Relaxed surfaces of FeNbTe3 (P21/m)

Miller indices refer to the conventional cell with roughly a = 8.1 Å, b = 3.6 Å, c = 10.5 Å, beta = 112.0°. A slab's termination, or an adsorbate's site, needn't be the most stable one. Unless it was free, the lattice is the bulk crystal's, which may come from another functional.

A (100) slab (4 Fe, 4 Nb and 12 Te atoms), relaxed in r2SCAN+rVV10:
20
Lattice="3.6886 0 0 0 10.4753 0 0 0 26.2039" pbc="T T F"
Te 2.766 2.554 7.366
Te 2.766 6.383 8.033
Te 0.922 9.822 8.134
Nb 0.922 1.959 9.363
Fe 2.766 4.12 9.374
Fe 0.922 6.365 9.872
Nb 2.766 8.527 9.9
Te 2.766 0.671 11.137
Te 0.922 4.103 11.215
Te 0.922 7.929 11.882
Te 2.766 5.696 14.323
Te 2.766 9.521 14.989
Te 0.922 2.479 15.066
Nb 0.922 5.098 16.304
Fe 2.766 7.26 16.333
Nb 2.766 1.191 16.841
Fe 0.922 9.505 16.829
Te 2.766 3.803 18.07
Te 0.922 7.242 18.171
Te 0.922 0.596 18.837
